Relaxed surfaces of Sr2RhCu2 (Immm)

Miller indices refer to the conventional cell with roughly a = 4.6 Å, b = 5.2 Å, c = 9.5 Å. A slab's termination, or an adsorbate's site, needn't be the most stable one. Unless it was free, the lattice is the bulk crystal's, which may come from another functional.

A (001) slab (6 Cu, 3 Rh and 6 Sr atoms), relaxed in r2SCAN:
15
Lattice="4.6017 0 0 0 5.0676 0 0 0 28.4097" pbc="T T F"
Sr 0 0 7.736
Cu 2.301 1.309 9.443
Cu 2.301 3.758 9.443
Rh 0 2.534 9.598
Sr 0 0 11.276
Sr 2.301 2.534 12.399
Rh 2.301 0 14.205
Cu 0 1.232 14.205
Cu 0 3.835 14.205
Sr 2.301 2.534 16.011
Sr 0 0 17.134
Rh 0 2.534 18.812
Cu 2.301 1.309 18.967
Cu 2.301 3.758 18.967
Sr 0 0 20.674
